Relaxed structures from a DFT study of interstitial H in amorphous Ga-Zn oxide (Ga:Zn = 2:1)

They can include metastable forms and reference structures, such as a clean host or a free molecule. Learned potentials proposed many of the starting structures, and made any amorphous part.

A periodic cell (Ga48HO96Zn24, charge +1), relaxed in r2SCAN:
169
Lattice="12.9038 0 0 0 12.9038 0 0 0 12.9038" pbc="T T T"
Ga 5.618 2.669 0.139
O 6.687 6.236 0.082
O 9.049 0.23 0.192
O 10.937 2.703 0.172
Zn 2.522 4.609 0.184
O 5.834 0.698 0.346
Ga 9.143 3.298 0.313
O 9.422 5.13 0.334
Ga 12.217 10.897 0.278
Ga 4.791 9.294 0.477
O 0.843 3.627 0.613
O 4.332 11.046 0.552
O 3.792 3.031 0.741
O 1.802 0.719 1.041
O 9.09 10.387 1.082
O 11.551 12.515 1.086
O 6.402 8.908 1.339
O 11.667 9.46 1.313
O 11.966 6.134 1.352
Ga 1.914 7.686 1.535
Ga 9.746 12.03 1.505
O 3.677 8.326 1.627
Ga 5.256 12.26 1.558
Ga 6.991 7.124 1.706
O 8.809 7.32 1.725
O 2.058 5.86 1.797
Ga 10.181 6.131 1.905
Zn 12.886 0.802 1.986
O 8.997 2.617 2.047
O 6.005 3.099 1.96
Zn 0.345 4.784 2.087
Ga 7.667 9.999 2.075
O 6.83 11.682 2.365
Ga 4.224 3.283 2.518
Ga 2.546 0.558 2.727
Zn 10.693 3.051 2.693
O 1.035 8.558 2.91
O 12.386 2.428 3.023
Ga 7.499 2.954 3.029
Ga 12.149 9.079 3.001
O 4.094 12.501 2.986
O 5.931 6.894 3.161
O 10.376 4.91 3.278
Ga 4.535 8.065 3.292
O 9.429 12.256 3.293
O 0.968 12.847 3.437
O 3.09 2.19 3.486
O 4.197 4.663 3.647
O 10.948 7.748 3.614
Zn 2.521 5.548 3.819
O 8.064 9.381 3.797
Ga 7.692 12.593 3.79
O 7.631 4.518 3.933
O 7.18 1.415 4.01
O 5.035 9.697 4.011
O 0.629 4.832 4.06
O 11.995 10.567 4.136
O 3.115 7.404 4.305
Zn 5.871 5.276 4.393
Zn 3.834 11.238 4.516
Ga 0.188 3.066 4.615
Zn 12.152 6.285 4.623
Ga 9.428 8.265 4.572
O 1.953 10.639 4.747
Ga 9.27 5.112 4.82
Ga 1.832 8.771 4.758
Zn 10.271 11.156 4.759
Ga 0.432 11.723 4.771
Ga 6.626 9.889 4.93
O 8.502 6.792 5.055
O 0.364 7.74 5.339
O 7.129 11.628 5.271
Ga 3.063 2.363 5.394
O 1.317 1.86 5.477
Zn 6.207 1.803 5.608
O 4.348 1.21 5.894
O 10.91 5.609 5.867
O 9.859 9.45 5.948
H 12.759 8.329 5.974
O 12.085 2.917 6.141
O 5.239 6.175 6.121
O 9.593 12.327 6.1
O 6.223 3.612 6.181
O 9.206 3.712 6.163
O 3.034 4.019 6.175
O 12.54 12.588 6.24
Zn 7.044 6.909 6.304
Zn 3.671 7.183 6.396
O 6.604 8.794 6.383
O 4.394 11.33 6.434
O 2.688 8.826 6.518
Ga 10.917 4.096 6.909
Ga 0.228 1.379 6.984
Ga 7.949 12.261 6.999
Zn 4.817 4.49 7.107
Ga 4.924 0.031 7.22
O 6.684 0.692 7.155
Ga 7.702 3.901 7.192
O 12.526 8.966 7.373
Ga 10.824 12.628 7.417
O 2.292 6.406 7.51
Ga 10.75 9.398 7.538
Ga 3.296 10.242 7.464
O 7.603 5.689 7.715
Ga 2.287 4.63 7.78
Zn 0.777 7.447 7.756
O 11.525 1.283 8.079
Ga 6.326 9.368 8.072
O 7.044 11.051 8.178
O 1.451 1.243 8.372
O 2.018 11.14 8.384
O 11.221 11.067 8.385
O 9.044 0.033 8.5
Zn 0.296 10.439 8.525
O 0.77 4.074 8.555
O 4.564 9.358 8.645
O 10.854 4.25 8.746
O 7.786 3.089 8.806
O 3.827 4.147 8.754
O 4.399 0.092 8.927
O 12.494 6.684 9.112
O 10.186 8.558 9.127
O 7.253 8.195 9.211
Zn 2.479 12.777 9.302
Ga 8.286 1.436 9.369
Ga 7.177 6.28 9.37
Ga 12.399 4.917 9.579
Zn 1.433 2.566 9.715
Ga 11.304 1.646 9.844
Zn 9.233 4.054 9.837
Ga 7.158 11.545 9.998
Ga 11.724 8.043 10.071
O 0.254 9.216 10.125
O 5.63 5.834 10.155
Ga 8.679 8.883 10.219
Zn 10.533 11.418 10.306
O 8.71 10.692 10.408
O 9.627 2.209 10.469
O 8.528 5.691 10.505
Ga 4.52 9.676 10.483
O 7.152 0.456 10.567
Zn 4.786 0.965 10.553
O 12.538 2.758 10.614
Ga 4.071 4.11 10.583
O 11.472 0.118 10.821
O 5.782 10.873 10.91
O 2.895 10.074 11.138
O 2.984 0.351 11.246
O 5.198 2.734 11.218
O 2.441 3.264 11.153
O 12.473 5.198 11.471
Ga 1.295 9.348 11.611
Ga 5.25 6.529 11.792
O 11.179 7.631 11.765
O 4.879 8.335 11.802
O 11.095 10.445 11.84
O 8.589 8.162 11.887
O 3.831 5.405 11.953
Ga 8.46 6.362 12.223
Ga 12.428 3.527 12.281
Ga 7.505 0.802 12.388
Zn 10.813 0.819 12.434
Zn 2.741 11.732 12.393
Zn 2.476 1.842 12.518
O 7.568 2.673 12.513
Ga 12.477 6.704 12.584
O 1.142 7.78 12.711
O 1.07 10.759 12.809
Zn 10.106 9.075 12.866

A periodic cell (Ga48HO96Zn24, charge +1), relaxed in HSE06:
169
Lattice="12.9038 0 0 0 12.9038 0 0 0 12.9038" pbc="T T T"
Ga 5.614 2.653 0.144
O 6.684 6.247 0.071
O 9.044 0.228 0.203
O 10.925 2.701 0.153
Zn 2.521 4.601 0.18
Ga 9.137 3.28 0.314
O 9.399 5.112 0.315
Ga 12.226 10.903 0.283
O 5.836 0.687 0.351
Ga 4.799 9.288 0.475
O 4.35 11.039 0.54
O 0.819 3.652 0.608
O 3.793 3.027 0.745
O 1.784 0.746 1.069
O 9.087 10.388 1.091
O 11.551 12.515 1.09
O 11.938 6.129 1.337
O 6.408 8.913 1.337
O 11.673 9.485 1.328
Ga 1.911 7.702 1.536
Ga 9.75 12.025 1.505
O 3.672 8.344 1.628
Ga 5.255 12.251 1.559
Ga 6.991 7.13 1.693
O 8.805 7.295 1.724
O 2.051 5.879 1.786
Ga 10.152 6.085 1.867
Zn 12.881 0.8 2.014
O 5.997 3.083 1.963
O 8.985 2.623 2.05
Zn 0.338 4.811 2.08
Ga 7.667 10.002 2.083
O 6.826 11.679 2.37
Ga 4.221 3.271 2.519
Ga 2.545 0.558 2.735
Zn 10.668 3.04 2.734
O 1.03 8.558 2.917
Ga 7.488 2.951 3.032
Ga 12.151 9.097 3.011
O 4.084 12.486 2.971
O 12.356 2.415 3.054
O 5.917 6.895 3.132
O 10.347 4.906 3.265
Ga 4.536 8.074 3.285
O 9.422 12.252 3.288
O 3.111 2.175 3.499
O 0.977 12.851 3.457
O 4.182 4.657 3.632
O 10.965 7.778 3.646
Zn 2.518 5.563 3.79
O 8.068 9.375 3.796
Ga 7.691 12.591 3.79
O 7.615 4.509 3.943
O 7.181 1.41 4.009
O 5.048 9.692 4.016
O 0.621 4.836 4.05
O 11.999 10.583 4.143
O 3.12 7.411 4.294
Zn 5.853 5.289 4.37
Zn 3.835 11.227 4.516
Ga 0.18 3.079 4.62
Zn 12.152 6.313 4.628
Ga 9.435 8.268 4.582
O 1.95 10.637 4.749
Ga 9.259 5.119 4.813
Ga 1.842 8.773 4.761
Zn 10.272 11.165 4.763
Ga 0.437 11.726 4.779
Ga 6.637 9.884 4.932
O 8.503 6.797 5.055
O 7.147 11.618 5.268
Ga 3.061 2.366 5.402
O 0.384 7.745 5.362
O 1.313 1.886 5.483
Zn 6.208 1.794 5.611
O 10.908 5.604 5.847
O 4.344 1.215 5.899
H 12.785 8.338 5.989
O 9.863 9.452 5.955
O 5.247 6.169 6.108
O 9.598 12.331 6.109
O 12.088 2.93 6.151
O 6.227 3.592 6.202
O 9.206 3.727 6.158
O 3.04 4.01 6.198
O 12.548 12.595 6.245
Zn 7.047 6.91 6.311
Zn 3.676 7.178 6.393
O 6.608 8.797 6.387
O 4.391 11.338 6.438
O 2.722 8.835 6.501
Ga 10.912 4.106 6.899
Ga 0.223 1.385 6.982
Ga 7.954 12.259 7.002
O 6.681 0.673 7.146
Zn 4.821 4.484 7.103
Ga 4.921 0.036 7.217
Ga 7.705 3.899 7.19
O 12.529 8.963 7.378
Ga 10.827 12.632 7.421
O 2.303 6.414 7.519
Ga 10.76 9.403 7.537
Ga 3.31 10.24 7.465
O 7.598 5.683 7.717
Ga 2.302 4.642 7.794
Zn 0.772 7.433 7.765
O 11.522 1.284 8.08
Ga 6.339 9.372 8.073
O 7.063 11.046 8.183
O 1.432 1.251 8.378
O 2.031 11.126 8.389
O 11.228 11.069 8.379
O 9.044 0.035 8.498
Zn 0.304 10.431 8.528
O 0.786 4.1 8.572
O 4.579 9.357 8.642
O 10.856 4.269 8.731
O 7.8 3.075 8.793
O 3.833 4.16 8.768
O 4.389 0.119 8.915
O 12.488 6.685 9.114
O 10.194 8.566 9.124
O 7.271 8.198 9.203
Zn 2.476 12.784 9.278
Ga 8.294 1.431 9.376
Ga 7.183 6.287 9.365
Ga 12.394 4.92 9.579
Zn 1.411 2.58 9.718
Ga 11.301 1.647 9.843
Zn 9.235 4.054 9.816
Ga 7.171 11.537 9.999
O 5.637 5.861 10.144
Ga 11.725 8.044 10.065
O 0.254 9.211 10.127
Ga 8.689 8.88 10.216
Zn 10.543 11.414 10.306
O 8.717 10.684 10.411
O 9.629 2.213 10.46
O 8.524 5.686 10.497
Ga 4.528 9.656 10.479
O 7.171 0.442 10.574
Zn 4.769 0.961 10.555
O 12.52 2.773 10.61
Ga 4.056 4.09 10.593
O 11.465 0.126 10.818
O 5.784 10.861 10.884
O 2.901 10.036 11.137
O 2.978 0.338 11.248
O 5.192 2.726 11.228
O 2.437 3.246 11.162
O 12.461 5.204 11.467
Ga 1.292 9.338 11.609
Ga 5.246 6.524 11.78
O 11.195 7.647 11.761
O 4.886 8.329 11.806
O 3.834 5.396 11.943
O 8.608 8.15 11.877
O 11.1 10.461 11.852
Ga 8.446 6.356 12.209
Ga 12.411 3.536 12.278
Ga 7.503 0.792 12.392
Zn 10.809 0.81 12.438
Zn 2.761 11.697 12.362
Zn 2.476 1.822 12.526
O 7.561 2.656 12.523
Ga 12.472 6.707 12.582
O 1.133 7.782 12.718
O 1.07 10.758 12.789
Zn 10.112 9.088 12.865

A periodic cell (Ga48O96Zn24), relaxed in r2SCAN:
168
Lattice="12.9038 0 0 0 12.9038 0 0 0 12.9038" pbc="T T T"
O 6.691 6.254 0.038
Zn 2.497 4.652 0.132
O 9.03 0.227 0.196
Ga 5.576 2.68 0.16
O 10.917 2.711 0.172
Ga 9.114 3.281 0.279
O 9.408 5.108 0.268
Ga 12.2 10.876 0.285
O 5.811 0.709 0.387
Ga 4.773 9.287 0.495
O 0.825 3.586 0.607
O 4.325 11.045 0.576
O 3.752 3.064 0.744
O 1.831 0.681 1.074
O 9.101 10.369 1.104
O 11.538 12.493 1.098
O 11.96 6.096 1.308
O 6.412 8.905 1.317
O 11.681 9.413 1.301
Ga 9.729 12.025 1.508
Ga 1.911 7.652 1.577
Ga 5.238 12.255 1.591
O 2.061 5.842 1.68
Ga 7.008 7.122 1.678
O 8.835 7.291 1.687
O 3.666 8.334 1.653
Ga 10.175 6.055 1.832
Zn 12.902 0.707 2.023
O 8.946 2.613 2.014
O 5.951 3.183 1.958
Zn 0.43 4.814 2.094
Ga 7.661 9.996 2.079
O 6.832 11.681 2.358
Ga 4.151 3.397 2.516
Zn 10.678 3.008 2.634
Ga 2.571 0.571 2.773
Ga 7.459 2.974 3
O 1 8.471 2.979
Ga 12.149 9.082 3.005
O 4.099 12.484 3.035
O 12.292 2.26 3.059
O 5.956 6.88 3.135
O 10.324 4.857 3.213
Ga 4.543 8.033 3.305
O 9.409 12.28 3.291
O 3.097 2.219 3.494
O 1.018 12.81 3.487
O 4.127 4.709 3.717
O 11.006 7.765 3.705
O 8.072 9.37 3.791
Ga 7.672 12.61 3.784
O 7.603 4.515 3.94
O 7.122 1.425 3.973
O 0.625 4.696 4.031
O 5.059 9.692 3.986
O 11.96 10.605 4.086
Zn 5.842 5.286 4.395
Zn 2.452 5.507 4.398
O 3.199 7.387 4.359
Zn 3.768 11.139 4.51
Ga 0.13 2.982 4.587
Ga 9.453 8.273 4.591
Zn 12.2 6.339 4.713
Ga 9.267 5.094 4.781
O 1.898 10.525 4.75
Zn 10.25 11.177 4.761
Ga 0.432 11.67 4.795
Ga 1.794 8.629 4.851
Ga 6.636 9.893 4.919
O 8.517 6.79 5.031
O 7.135 11.632 5.264
Ga 3.027 2.47 5.39
O 1.321 1.865 5.494
O 0.79 7.193 5.464
Zn 6.181 1.84 5.583
O 10.892 5.547 5.809
O 4.313 1.369 5.982
O 9.826 9.486 5.954
O 12.053 2.856 6.136
O 9.186 3.682 6.14
O 2.928 4.186 6.132
O 9.584 12.363 6.1
O 6.204 3.641 6.187
O 5.258 6.19 6.162
O 12.54 12.576 6.245
Zn 7.069 6.919 6.281
O 6.594 8.803 6.377
O 4.343 11.404 6.417
Zn 3.736 7.245 6.544
O 2.756 8.864 6.549
Ga 10.9 4.057 6.88
Ga 0.227 1.365 6.991
Ga 7.934 12.293 6.994
O 6.654 0.712 7.116
Zn 4.814 4.521 7.131
Ga 4.881 0.094 7.217
Ga 7.699 3.909 7.179
O 12.579 9.047 7.312
Zn 0.728 7.415 7.45
Ga 10.819 12.631 7.42
Ga 10.818 9.415 7.49
Ga 3.312 10.289 7.492
O 7.658 5.703 7.688
Ga 2.298 4.741 7.849
O 2.427 6.518 7.787
O 11.522 1.275 8.099
Ga 6.345 9.388 8.068
O 7.04 11.078 8.172
O 1.442 1.247 8.385
O 11.21 11.087 8.39
O 2.038 11.168 8.427
O 9.012 0.066 8.499
O 0.776 4.093 8.54
Zn 0.338 10.41 8.514
O 3.826 4.069 8.736
O 10.863 4.257 8.718
O 4.593 9.408 8.664
O 7.775 3.108 8.803
O 4.394 0.1 8.938
O 12.515 6.711 8.994
O 10.226 8.569 9.087
O 7.295 8.221 9.183
Ga 7.207 6.312 9.329
Zn 2.47 12.802 9.342
Ga 8.273 1.461 9.389
Ga 12.403 4.973 9.532
Zn 1.405 2.584 9.71
Zn 9.247 4.074 9.806
Ga 11.293 1.645 9.859
Ga 11.779 8.041 10.007
Ga 7.171 11.558 9.994
O 5.641 5.893 10.082
Ga 8.736 8.894 10.183
O 0.245 9.269 10.16
Zn 10.56 11.405 10.293
O 8.72 10.7 10.39
O 9.618 2.237 10.474
O 8.542 5.709 10.469
Ga 4.525 9.72 10.503
O 7.145 0.467 10.582
Zn 4.78 0.939 10.583
O 12.529 2.745 10.625
Ga 4.05 4.072 10.573
O 11.45 0.123 10.84
O 5.785 10.924 10.925
O 5.177 2.718 11.232
O 2.414 3.28 11.155
O 2.904 10.111 11.174
O 2.966 0.377 11.279
O 12.502 5.213 11.433
Ga 1.305 9.367 11.63
Ga 5.256 6.547 11.732
O 11.209 7.633 11.706
O 4.876 8.353 11.801
O 3.861 5.396 11.9
O 8.609 8.171 11.854
O 11.053 10.465 11.866
Ga 8.459 6.374 12.186
Ga 12.413 3.548 12.273
Ga 7.475 0.799 12.41
Zn 2.72 11.77 12.449
Zn 10.812 0.816 12.461
O 7.527 2.668 12.507
Zn 2.423 1.876 12.558
Ga 12.496 6.724 12.567
O 1.142 7.815 12.731
O 1.055 10.781 12.828
Zn 10.111 9.052 12.859

A periodic cell (Ga48O96Zn24), relaxed in HSE06:
168
Lattice="12.9038 0 0 0 12.9038 0 0 0 12.9038" pbc="T T T"
O 6.684 6.253 0.055
O 9.036 0.232 0.214
Ga 5.593 2.658 0.167
O 10.918 2.717 0.16
Zn 2.516 4.632 0.2
Ga 9.123 3.276 0.301
O 9.386 5.106 0.283
Ga 12.214 10.89 0.287
O 5.825 0.695 0.385
Ga 4.786 9.29 0.479
O 0.801 3.687 0.599
O 4.347 11.044 0.559
O 3.77 3.044 0.762
O 1.793 0.739 1.095
O 9.086 10.379 1.104
O 11.543 12.5 1.099
O 11.92 6.129 1.288
O 6.408 8.917 1.326
O 11.672 9.453 1.316
Ga 9.741 12.02 1.508
Ga 1.897 7.705 1.57
O 3.661 8.353 1.629
Ga 5.243 12.249 1.589
Ga 6.997 7.136 1.678
O 8.814 7.292 1.7
O 2.053 5.888 1.805
Ga 10.144 6.061 1.833
Zn 12.883 0.738 2.042
O 8.956 2.621 2.036
O 5.971 3.123 1.973
Zn 0.336 4.847 2.081
Ga 7.659 10.004 2.089
O 6.827 11.684 2.372
Ga 4.189 3.311 2.535
Zn 10.66 3.018 2.701
Ga 2.553 0.562 2.769
O 1 8.542 2.95
Ga 7.471 2.964 3.027
Ga 12.138 9.106 3.014
O 4.078 12.471 3.006
O 12.296 2.304 3.08
O 5.927 6.896 3.115
O 10.309 4.879 3.22
Ga 4.542 8.076 3.285
O 9.411 12.27 3.287
O 3.114 2.183 3.517
O 1.002 12.817 3.485
O 4.142 4.68 3.664
O 10.983 7.795 3.693
O 8.064 9.371 3.795
Ga 7.682 12.602 3.792
Zn 2.455 5.595 3.899
O 7.154 1.418 3.996
O 7.595 4.513 3.951
O 0.618 4.735 4.01
O 5.066 9.705 3.994
O 11.966 10.618 4.104
O 3.171 7.415 4.299
Zn 5.828 5.303 4.371
Zn 3.782 11.162 4.528
Ga 0.159 3.023 4.598
Ga 9.442 8.281 4.599
Zn 12.181 6.371 4.715
Ga 9.256 5.111 4.792
Ga 1.786 8.68 4.839
O 1.906 10.567 4.772
Zn 10.253 11.187 4.769
Ga 0.429 11.691 4.801
Ga 6.638 9.893 4.931
O 8.512 6.8 5.047
O 7.155 11.623 5.27
Ga 3.043 2.413 5.421
O 0.683 7.352 5.433
O 1.316 1.869 5.49
Zn 6.189 1.806 5.602
O 10.888 5.553 5.805
O 4.326 1.266 5.93
O 9.834 9.491 5.955
O 12.079 2.894 6.144
O 9.189 3.702 6.146
O 5.261 6.167 6.122
O 9.59 12.373 6.11
O 6.215 3.595 6.214
O 3.01 4.06 6.219
Zn 7.055 6.913 6.299
O 12.541 12.592 6.252
Zn 3.678 7.165 6.444
O 6.609 8.803 6.385
O 4.376 11.362 6.438
O 2.791 8.85 6.505
Ga 10.9 4.07 6.877
Ga 0.224 1.379 6.988
Ga 7.949 12.28 7.007
O 6.665 0.682 7.131
Zn 4.81 4.486 7.116
Ga 4.903 0.059 7.217
Ga 7.7 3.899 7.188
Zn 0.709 7.423 7.412
O 12.566 9.064 7.374
Ga 10.822 12.646 7.426
Ga 10.812 9.44 7.496
Ga 3.325 10.247 7.486
O 7.623 5.688 7.706
O 2.38 6.478 7.696
Ga 2.312 4.705 7.844
O 11.518 1.294 8.094
Ga 6.354 9.379 8.072
O 7.063 11.06 8.186
O 1.427 1.251 8.388
O 2.07 11.14 8.433
O 11.206 11.105 8.393
O 9.021 0.058 8.507
Zn 0.348 10.426 8.538
O 0.789 4.104 8.577
O 10.87 4.277 8.711
O 4.605 9.381 8.663
O 7.8 3.089 8.8
O 3.838 4.121 8.785
O 4.395 0.142 8.923
O 12.512 6.73 8.979
O 10.216 8.587 9.084
O 7.295 8.206 9.19
Ga 7.194 6.3 9.347
Zn 2.484 12.807 9.3
Ga 8.29 1.45 9.399
Ga 12.403 5.005 9.51
Zn 1.396 2.59 9.722
Zn 9.255 4.069 9.797
Ga 11.301 1.637 9.86
Ga 11.782 8.064 9.977
Ga 7.175 11.544 10.004
O 5.647 5.886 10.125
Ga 8.731 8.878 10.189
O 0.247 9.277 10.174
Zn 10.545 11.402 10.296
O 8.71 10.679 10.414
O 9.632 2.236 10.468
O 8.53 5.693 10.478
Ga 4.534 9.681 10.493
O 7.168 0.45 10.592
Zn 4.782 0.939 10.583
Ga 4.039 4.067 10.608
O 12.544 2.698 10.655
O 11.434 0.118 10.836
O 5.769 10.911 10.899
O 2.425 3.244 11.177
O 2.918 10.036 11.19
O 2.982 0.341 11.274
O 5.181 2.715 11.252
O 12.458 5.212 11.408
Ga 1.301 9.339 11.637
O 11.223 7.664 11.679
Ga 5.246 6.532 11.761
O 4.906 8.341 11.805
O 3.845 5.392 11.943
O 8.623 8.149 11.856
O 11.059 10.486 11.878
Ga 8.44 6.359 12.188
Ga 12.405 3.554 12.258
Ga 7.488 0.793 12.415
Zn 2.75 11.708 12.398
Zn 10.811 0.816 12.459
Zn 2.457 1.831 12.546
O 7.541 2.656 12.526
Ga 12.467 6.718 12.539
O 1.135 7.78 12.732
O 1.065 10.761 12.82
Zn 10.111 9.077 12.853

A periodic cell (Ga48HO96Zn24, charge +1), relaxed in r2SCAN:
169
Lattice="12.9038 0 0 0 12.9038 0 0 0 12.9038" pbc="T T T"
O 6.676 6.249 0.081
O 9.04 0.231 0.168
Ga 5.603 2.681 0.153
O 10.918 2.72 0.178
Zn 2.509 4.619 0.202
Ga 9.122 3.32 0.33
O 5.824 0.706 0.375
O 9.406 5.146 0.35
Ga 12.259 10.947 0.412
Ga 4.79 9.298 0.491
O 0.812 3.657 0.627
O 4.328 11.05 0.567
O 3.779 3.041 0.753
O 1.814 0.717 1.042
O 9.132 10.407 1.058
O 11.532 12.538 1.092
O 11.944 6.19 1.286
O 6.42 8.925 1.32
O 11.666 9.444 1.285
Ga 9.713 12.076 1.517
Ga 1.909 7.678 1.558
O 3.673 8.332 1.635
Ga 5.259 12.253 1.579
Ga 6.99 7.14 1.704
O 8.807 7.354 1.723
O 2.062 5.861 1.81
Ga 10.19 6.176 1.927
Zn 0.002 0.824 1.99
O 8.977 2.601 2.048
O 5.996 3.121 1.967
Zn 0.32 4.861 2.076
Ga 7.701 9.998 2.055
O 6.853 11.68 2.355
Ga 4.212 3.296 2.529
Ga 2.562 0.542 2.734
Zn 10.683 3.056 2.679
O 1.008 8.55 2.914
O 12.338 2.366 3.046
Ga 7.487 2.954 3.038
Ga 12.134 9.057 3.004
O 4.097 12.471 3.008
O 10.36 4.905 3.248
O 5.935 6.904 3.158
Ga 4.524 8.061 3.307
O 9.412 12.284 3.3
O 0.979 12.815 3.415
O 3.107 2.171 3.491
O 10.929 7.731 3.58
O 4.183 4.669 3.661
O 8.08 9.395 3.787
Ga 7.67 12.594 3.807
O 7.627 4.516 3.944
Zn 2.496 5.549 3.867
O 7.151 1.412 4.013
O 0.629 4.783 4.03
O 5.048 9.695 4.01
O 11.961 10.593 4.071
O 3.121 7.395 4.304
Zn 5.864 5.282 4.387
Zn 3.799 11.183 4.533
Ga 0.191 3.04 4.594
Ga 9.433 8.264 4.562
Zn 12.206 6.316 4.706
Zn 10.247 11.168 4.746
Ga 0.425 11.699 4.747
Ga 9.279 5.103 4.811
Ga 1.764 8.708 4.814
O 1.917 10.595 4.763
Ga 6.633 9.883 4.928
O 8.515 6.791 5.055
O 7.136 11.619 5.289
Ga 3.07 2.355 5.397
O 0.448 7.606 5.427
O 1.327 1.835 5.463
Zn 6.213 1.796 5.633
O 10.906 5.57 5.846
O 4.355 1.207 5.915
O 9.884 9.471 5.914
O 12.101 2.902 6.133
O 5.258 6.166 6.121
O 9.579 12.351 6.105
O 6.223 3.602 6.195
O 9.203 3.693 6.16
O 3.032 4.005 6.179
O 12.54 12.592 6.215
Zn 7.055 6.901 6.301
Zn 3.672 7.157 6.401
O 6.639 8.795 6.391
O 4.388 11.322 6.447
O 2.734 8.82 6.513
Ga 10.918 4.065 6.899
Ga 0.249 1.394 6.981
Ga 7.957 12.248 7.032
Zn 4.807 4.484 7.105
Ga 4.924 0.019 7.229
O 6.693 0.676 7.181
Ga 7.704 3.902 7.192
Ga 10.881 12.64 7.347
Zn 0.689 7.376 7.368
O 2.321 6.396 7.536
Ga 10.742 9.425 7.514
Ga 3.296 10.225 7.477
O 7.616 5.69 7.722
Ga 2.288 4.631 7.791
O 12.458 8.902 7.771
O 11.525 1.292 8.065
Ga 6.329 9.351 8.081
O 7.068 11.028 8.212
O 1.448 1.21 8.381
O 2.025 11.127 8.408
O 11.186 11.106 8.366
O 0.777 4.006 8.538
O 9.048 0.001 8.571
Zn 0.3 10.476 8.606
O 10.869 4.23 8.74
O 4.573 9.365 8.665
O 7.789 3.089 8.808
O 3.829 4.116 8.759
O 4.413 0.077 8.941
O 12.644 6.634 9.042
O 10.137 8.557 9.086
O 7.229 8.187 9.251
Zn 2.494 12.763 9.313
Ga 8.272 1.439 9.383
Ga 7.158 6.269 9.372
Ga 12.431 4.905 9.547
Zn 1.447 2.537 9.725
Ga 11.3 1.67 9.826
Zn 9.241 4.065 9.83
Ga 11.819 8.046 9.812
Ga 7.127 11.534 10.029
O 5.614 5.822 10.164
Ga 8.694 8.851 10.222
Zn 10.316 11.605 10.157
O 0.089 9.444 10.343
O 9.625 2.221 10.471
O 8.513 5.688 10.507
Ga 4.51 9.676 10.497
O 8.675 10.667 10.49
O 7.14 0.453 10.584
Zn 4.783 0.975 10.556
O 12.556 2.713 10.645
Ga 4.064 4.114 10.587
O 11.411 0.122 10.799
O 5.748 10.889 10.948
O 5.187 2.736 11.233
O 2.433 3.268 11.162
O 2.882 10.087 11.151
H 11.838 10.101 11.234
O 2.98 0.356 11.252
O 12.426 5.194 11.439
O 11.261 7.742 11.598
Ga 1.328 9.339 11.689
Ga 5.231 6.531 11.796
O 4.862 8.338 11.813
O 11.158 10.547 11.817
O 8.635 8.149 11.905
O 3.818 5.405 11.962
Ga 8.44 6.349 12.225
Ga 12.414 3.541 12.281
Ga 7.483 0.818 12.402
Zn 10.789 0.864 12.411
Zn 2.749 11.756 12.421
Zn 2.477 1.853 12.523
O 7.554 2.686 12.518
Ga 12.441 6.739 12.498
O 1.152 7.765 12.717
Zn 10.133 9.033 12.872
O 1.083 10.769 12.88
